Relaxed structures: Im-3 IrAs3(100) on Pm-3m BaZrO3(100)

1 cell of IrAs3(100) on 4 of BaZrO3(100), with [010] along [010]; the film is strained by −1.2% and −1.2% in the plane and +0.8% along its normal. The learned potential PET-MAD placed the film on the substrate, for up to three pairs of terminations. DFT then relaxed up to 6 Å on each side of the interface, with the rest of the substrate held and the rest of the film rigid, and the same atoms of each slab alone.

The interface (72 As, 20 Ba, 24 Ir, 60 O and 20 Zr atoms), relaxed in r2SCAN+rVV10:
196
Lattice="8.3894 0 0 0 8.3894 0 0 0 60.48" pbc="T T F"
O 2.089 2.092 7.156
O 6.283 2.092 7.156
O 2.089 6.287 7.156
O 6.283 6.287 7.156
Ba 0.007 0.002 7.306
Ba 4.201 0.002 7.306
Ba 0.007 4.197 7.306
Ba 4.201 4.197 7.306
Zr 2.098 2.097 9.197
O 4.193 2.091 9.223
Zr 6.293 2.097 9.197
O 8.388 2.091 9.223
O 2.095 4.192 9.223
O 6.29 4.192 9.223
Zr 2.098 6.291 9.197
O 4.193 6.285 9.223
Zr 6.293 6.291 9.197
O 8.388 6.285 9.223
O 2.095 8.387 9.223
O 6.29 8.387 9.223
O 2.097 2.096 11.348
O 6.292 2.096 11.348
O 2.097 6.29 11.348
O 6.292 6.29 11.348
Ba 0 -0.001 11.371
Ba 4.195 -0.001 11.371
Ba 0 4.194 11.371
Ba 4.195 4.194 11.371
O 2.097 0 13.438
O 6.292 0 13.438
O 0 2.097 13.438
Zr 2.097 2.097 13.438
O 4.195 2.097 13.438
Zr 6.292 2.097 13.438
O 2.097 4.195 13.438
O 6.292 4.195 13.438
O 0 6.292 13.438
Zr 2.097 6.292 13.438
O 4.195 6.292 13.438
Zr 6.292 6.292 13.438
Ba 0 0 15.535
Ba 4.195 0 15.535
O 2.097 2.097 15.535
O 6.292 2.097 15.535
Ba 0 4.195 15.535
Ba 4.195 4.195 15.535
O 2.097 6.292 15.535
O 6.292 6.292 15.535
O 2.097 0 17.632
O 6.292 0 17.632
O 0 2.097 17.632
Zr 2.097 2.097 17.632
O 4.195 2.097 17.632
Zr 6.292 2.097 17.632
O 2.097 4.195 17.632
O 6.292 4.195 17.632
O 0 6.292 17.632
Zr 2.097 6.292 17.632
O 4.195 6.292 17.632
Zr 6.292 6.292 17.632
Ba 0 0 19.73
Ba 4.195 0 19.73
O 2.097 2.097 19.73
O 6.292 2.097 19.73
Ba 0 4.195 19.73
Ba 4.195 4.195 19.73
O 2.097 6.292 19.73
O 6.292 6.292 19.73
O 4.195 2.139 21.746
O 4.195 6.251 21.746
O 2.117 0 21.82
O 6.262 0 21.785
Zr 2.107 2.099 21.81
Zr 6.269 2.091 21.823
O 2.039 4.195 21.779
O 6.331 4.195 21.836
Zr 2.107 6.291 21.81
Zr 6.269 6.299 21.823
O 8.385 2.069 21.883
O 8.385 6.322 21.883
Ba 8.335 0 23.899
O 2.292 2.144 23.908
O 6.145 2.054 23.946
Ba 4.211 4.194 23.947
Ba 8.342 4.194 23.857
O 2.293 6.248 23.909
O 6.144 6.339 23.946
Ba 4.189 0 23.988
O 1.974 0.002 25.695
O 8.383 2.164 25.674
O 8.384 6.229 25.674
O 6.194 4.198 25.776
Zr 1.963 2.115 25.894
O 2.17 4.196 25.862
Zr 1.964 6.272 25.895
O 6.42 0.003 25.978
Zr 6.388 2.098 26.006
Zr 6.388 6.286 26.005
O 4.23 1.873 26.208
O 4.23 6.522 26.209
As 3.646 1.256 27.89
As 3.645 7.142 27.889
As 6.842 2.919 28.814
As 6.841 5.479 28.815
As 1.449 4.199 29.289
As 3.725 4.2 29.525
Ir 4.737 2.113 29.874
Ir 4.737 6.288 29.875
Ir 0.475 2.128 29.951
Ir 0.474 6.27 29.951
As 5.612 0.006 30.699
As 8.014 0.005 30.693
As 2.599 1.26 30.762
As 2.598 7.139 30.762
As 5.564 2.969 32.005
As 8.106 2.966 31.996
As 5.563 5.43 32.005
As 8.106 5.433 31.996
As 2.643 1.28 33.216
As 2.644 7.12 33.216
As 5.612 0.006 33.276
As 8.046 0.004 33.269
Ir 0.542 2.103 34.131
Ir 4.739 2.101 34.133
Ir 0.545 6.295 34.13
Ir 4.738 6.299 34.133
As 6.835 2.924 35.04
As 1.426 4.193 34.982
As 3.858 4.206 34.981
As 6.837 5.477 35.037
As 1.34 1.217 36.271
As 3.911 1.238 36.27
As 1.37 7.165 36.271
As 3.937 7.184 36.271
As 6.835 2.928 37.503
As 6.836 5.484 37.502
As 1.426 4.193 37.561
As 3.86 4.203 37.561
Ir 0.544 2.104 38.411
Ir 4.74 2.101 38.408
Ir 0.544 6.296 38.411
Ir 4.736 6.298 38.409
As 8.052 0.012 39.259
As 2.643 1.282 39.315
As 2.641 7.119 39.318
As 5.62 8.388 39.26
As 5.564 2.97 40.549
As 8.132 2.989 40.549
As 5.535 5.412 40.549
As 8.105 5.433 40.548
As 8.055 0.008 41.839
As 2.641 1.289 41.78
As 2.64 7.123 41.781
As 5.62 8.388 41.839
Ir 0.542 2.103 42.687
Ir 4.739 2.101 42.689
Ir 0.545 6.295 42.686
Ir 4.738 6.299 42.689
As 1.426 4.193 43.538
As 3.858 4.206 43.537
As 6.835 2.924 43.596
As 6.837 5.477 43.593
As 1.34 1.217 44.827
As 3.911 1.238 44.826
As 1.37 7.165 44.827
As 3.937 7.184 44.827
As 6.835 2.928 46.059
As 1.426 4.193 46.117
As 3.86 4.203 46.117
As 6.836 5.484 46.058
Ir 0.544 2.104 46.967
Ir 4.74 2.101 46.964
Ir 0.544 6.296 46.967
Ir 4.736 6.298 46.965
As 8.052 0.012 47.815
As 5.62 8.388 47.816
As 2.64 1.273 47.885
As 2.637 7.125 47.889
As 5.575 2.962 49.077
As 8.115 2.974 49.081
As 5.573 5.428 49.078
As 8.114 5.425 49.079
As 8.064 0.003 50.387
As 2.659 1.25 50.361
As 2.657 7.146 50.365
As 5.637 8.389 50.384
Ir 4.784 2.14 51.127
Ir 4.782 6.253 51.127
Ir 0.542 2.105 51.22
Ir 0.539 6.291 51.222
As 1.524 4.199 51.66
As 3.796 4.196 51.776
As 6.834 3.01 52.034
As 6.832 5.392 52.046
As 1.415 1.13 53.356
As 1.394 7.277 53.357

The strained slab of Im-3 IrAs3(100) alone (72 As and 24 Ir atoms), relaxed in r2SCAN+rVV10:
96
Lattice="8.3894 0 0 0 8.3894 0 0 0 40.32" pbc="T T F"
As 3.714 1.141 7.409
As 3.718 7.266 7.408
As 6.796 5.39 8.647
As 6.796 3.023 8.656
As 1.444 4.203 8.792
As 3.697 4.204 9.105
Ir 4.695 2.114 9.484
Ir 4.694 6.294 9.484
Ir 0.474 2.141 9.555
Ir 0.474 6.266 9.555
As 5.585 0.009 10.297
As 7.999 0.009 10.312
As 2.599 1.252 10.333
As 2.598 7.155 10.332
As 5.565 2.98 11.619
As 8.108 2.971 11.617
As 5.564 5.429 11.618
As 8.109 5.437 11.617
As 2.638 1.277 12.812
As 2.638 7.13 12.811
As 5.601 0.01 12.878
As 8.035 0.008 12.88
Ir 0.537 2.107 13.744
Ir 4.734 2.105 13.746
Ir 0.541 6.299 13.743
Ir 4.734 6.303 13.746
As 1.421 4.197 14.595
As 3.853 4.21 14.594
As 6.833 5.481 14.65
As 6.831 2.928 14.653
As 1.335 1.221 15.884
As 3.906 1.242 15.883
As 1.365 7.169 15.884
As 3.933 7.188 15.884
As 6.83 2.932 17.116
As 6.831 5.488 17.115
As 1.421 4.197 17.174
As 3.855 4.207 17.174
Ir 0.539 2.108 18.024
Ir 4.736 2.105 18.021
Ir 0.539 6.3 18.024
Ir 4.732 6.302 18.022
As 5.616 0.002 18.873
As 8.048 0.015 18.872
As 2.638 1.286 18.927
As 2.636 7.123 18.931
As 5.56 2.974 20.162
As 8.127 2.993 20.162
As 5.53 5.416 20.162
As 8.101 5.437 20.161
As 2.636 1.293 21.393
As 2.636 7.127 21.394
As 5.616 0.002 21.452
As 8.05 0.012 21.452
Ir 0.537 2.107 22.299
Ir 4.734 2.105 22.302
Ir 0.541 6.299 22.299
Ir 4.734 6.303 22.302
As 3.853 4.21 23.15
As 6.831 2.928 23.209
As 1.421 4.197 23.151
As 6.833 5.481 23.205
As 1.335 1.221 24.44
As 3.906 1.242 24.438
As 1.365 7.169 24.44
As 3.933 7.188 24.439
As 6.83 2.932 25.672
As 1.421 4.197 25.73
As 3.855 4.207 25.729
As 6.831 5.488 25.671
Ir 0.539 2.108 26.58
Ir 4.736 2.105 26.577
Ir 0.539 6.3 26.58
Ir 4.732 6.302 26.577
As 5.616 0.002 27.429
As 8.048 0.015 27.427
As 2.635 1.277 27.497
As 2.632 7.128 27.502
As 5.571 2.966 28.69
As 8.11 2.978 28.693
As 5.568 5.432 28.691
As 8.11 5.429 28.692
As 5.633 0.003 29.996
As 8.059 0.006 30
As 2.654 1.254 29.974
As 2.652 7.15 29.978
Ir 4.779 2.144 30.74
Ir 4.778 6.257 30.739
Ir 0.537 2.109 30.833
Ir 0.534 6.295 30.835
As 1.519 4.203 31.273
As 3.792 4.2 31.389
As 6.829 3.013 31.646
As 6.827 5.396 31.659
As 1.41 1.134 32.969
As 1.389 7.28 32.97

The interface (72 As, 20 Ba, 24 Ir, 60 O and 20 Zr atoms), relaxed in r2SCAN+rVV10:
196
Lattice="8.3894 0 0 0 8.3894 0 0 0 60.48" pbc="T T F"
O 0.002 2.095 7.259
Zr 2.095 2.093 7.287
O 4.197 2.095 7.259
Zr 6.29 2.093 7.287
O 2.101 4.192 7.26
O 6.295 4.192 7.26
O 0.002 6.289 7.259
Zr 2.095 6.288 7.287
O 4.197 6.289 7.259
Zr 6.29 6.288 7.287
O 2.101 8.387 7.26
O 6.295 8.387 7.26
Ba 4.193 4.192 9.194
Ba 8.387 4.192 9.194
Ba 4.193 8.387 9.194
Ba 8.387 8.387 9.194
O 2.1 2.096 9.27
O 6.294 2.096 9.27
O 2.1 6.29 9.27
O 6.294 6.29 9.27
O 0.001 2.095 11.38
Zr 2.095 2.096 11.389
O 4.196 2.095 11.38
Zr 6.29 2.096 11.389
O 2.1 4.194 11.382
O 6.295 4.194 11.382
O 0.001 6.289 11.38
Zr 2.095 6.291 11.389
O 4.196 6.289 11.38
Zr 6.29 6.291 11.389
O 2.1 8.388 11.382
O 6.295 8.388 11.382
Ba 0 0 13.465
Ba 4.195 0 13.465
O 2.097 2.097 13.465
O 6.292 2.097 13.465
Ba 0 4.195 13.465
Ba 4.195 4.195 13.465
O 2.097 6.292 13.465
O 6.292 6.292 13.465
O 2.097 0 15.562
O 6.292 0 15.562
O 0 2.097 15.562
Zr 2.097 2.097 15.562
O 4.195 2.097 15.562
Zr 6.292 2.097 15.562
O 2.097 4.195 15.562
O 6.292 4.195 15.562
O 0 6.292 15.562
Zr 2.097 6.292 15.562
O 4.195 6.292 15.562
Zr 6.292 6.292 15.562
Ba 0 0 17.659
Ba 4.195 0 17.659
O 2.097 2.097 17.659
O 6.292 2.097 17.659
Ba 0 4.195 17.659
Ba 4.195 4.195 17.659
O 2.097 6.292 17.659
O 6.292 6.292 17.659
O 2.097 0 19.757
O 6.292 0 19.757
O 0 2.097 19.757
Zr 2.097 2.097 19.757
O 4.195 2.097 19.757
Zr 6.292 2.097 19.757
O 2.097 4.195 19.757
O 6.292 4.195 19.757
O 0 6.292 19.757
Zr 2.097 6.292 19.757
O 4.195 6.292 19.757
Zr 6.292 6.292 19.757
O 6.293 2.041 21.843
Ba 4.204 4.204 21.831
Ba 8.378 4.202 21.832
O 2.097 6.227 21.839
O 6.294 6.343 21.836
Ba 4.202 8.357 21.843
Ba 8.38 8.357 21.842
O 2.099 2.191 21.884
O 2.076 0.013 23.797
O 6.274 4.178 23.79
Zr 2.098 2.063 23.914
O 8.383 6.24 23.933
O 4.202 6.278 23.927
Zr 6.292 6.26 23.947
O 4.173 2.047 24.015
O 0.022 2.087 24.014
Zr 6.292 2.068 23.993
Zr 2.098 6.265 24.015
O 6.311 8.361 24.039
O 2.116 4.15 24.175
O 6.292 2.337 25.975
Ba 4.368 4.176 25.956
Ba 8.217 4.177 25.954
O 6.29 6.093 26.007
O 2.101 6.626 25.957
Ba 4.218 8.274 25.982
Ba 8.372 8.273 25.981
O 2.098 1.771 26.24
As 2.096 1.867 28.062
As 2.096 4.367 28.233
As 6.289 0.099 28.719
As 6.29 5.979 28.89
As 0.983 7.218 29.341
As 3.205 7.221 29.343
Ir 0.039 0.935 29.794
Ir 4.149 0.938 29.793
Ir 0.042 5.096 29.775
Ir 4.147 5.099 29.775
As 5.076 3.016 30.525
As 7.502 3.013 30.525
As 2.094 1.743 30.81
As 2.095 4.244 30.791
As 5.017 0.076 31.874
As 7.56 0.075 31.874
As 5.016 5.99 31.892
As 7.562 5.989 31.889
As 5.075 3.022 33.144
As 7.503 3.02 33.142
As 2.094 1.755 33.212
As 2.093 4.298 33.226
Ir 4.191 0.926 34.04
Ir 8.388 0.923 34.037
Ir 4.191 5.118 34.04
Ir 8.384 5.12 34.038
As 6.29 0.105 34.944
As 6.288 5.941 34.947
As 0.878 7.21 34.89
As 3.31 7.223 34.888
As 0.822 1.793 36.179
As 3.39 1.811 36.178
As 0.792 4.234 36.179
As 3.363 4.255 36.177
As 6.288 0.111 37.41
As 6.288 5.945 37.411
As 0.878 7.21 37.469
As 3.312 7.22 37.468
Ir 4.189 0.925 38.316
Ir 8.386 0.924 38.318
Ir 4.193 5.118 38.315
Ir 8.386 5.121 38.318
As 2.093 1.746 39.225
As 5.073 3.015 39.167
As 7.505 3.028 39.166
As 2.095 4.299 39.222
As 4.987 0.04 40.457
As 7.558 0.06 40.455
As 5.017 5.987 40.457
As 7.585 6.006 40.456
As 2.093 1.75 41.689
As 5.073 3.015 41.747
As 7.507 3.025 41.746
As 2.094 4.306 41.688
Ir 4.191 0.926 42.596
Ir 8.388 0.923 42.593
Ir 4.191 5.118 42.596
Ir 8.384 5.12 42.594
As 0.878 7.21 43.445
As 3.31 7.223 43.444
As 6.29 0.105 43.5
As 6.288 5.941 43.503
As 0.822 1.793 44.734
As 3.39 1.811 44.734
As 0.792 4.234 44.735
As 3.363 4.255 44.733
As 6.288 0.111 45.966
As 6.288 5.945 45.967
As 0.878 7.21 46.025
As 3.312 7.22 46.024
Ir 4.189 0.925 46.872
Ir 8.386 0.924 46.874
Ir 4.193 5.118 46.871
Ir 8.386 5.121 46.874
As 5.073 3.015 47.723
As 7.505 3.028 47.722
As 2.09 1.752 47.796
As 2.093 4.29 47.792
As 5.026 0.056 48.986
As 7.567 0.052 48.986
As 5.028 5.979 48.985
As 7.568 5.991 48.988
As 2.109 1.774 50.272
As 5.09 3.016 50.291
As 7.516 3.02 50.295
As 2.111 4.267 50.269
Ir 4.235 0.88 51.034
Ir 4.237 5.157 51.034
Ir 8.381 0.919 51.129
Ir 8.384 5.122 51.127
As 0.977 7.216 51.568
As 3.249 7.213 51.683
As 6.286 6.027 51.941
As 6.285 0.019 51.953
As 0.846 1.904 53.265
As 0.867 4.147 53.263
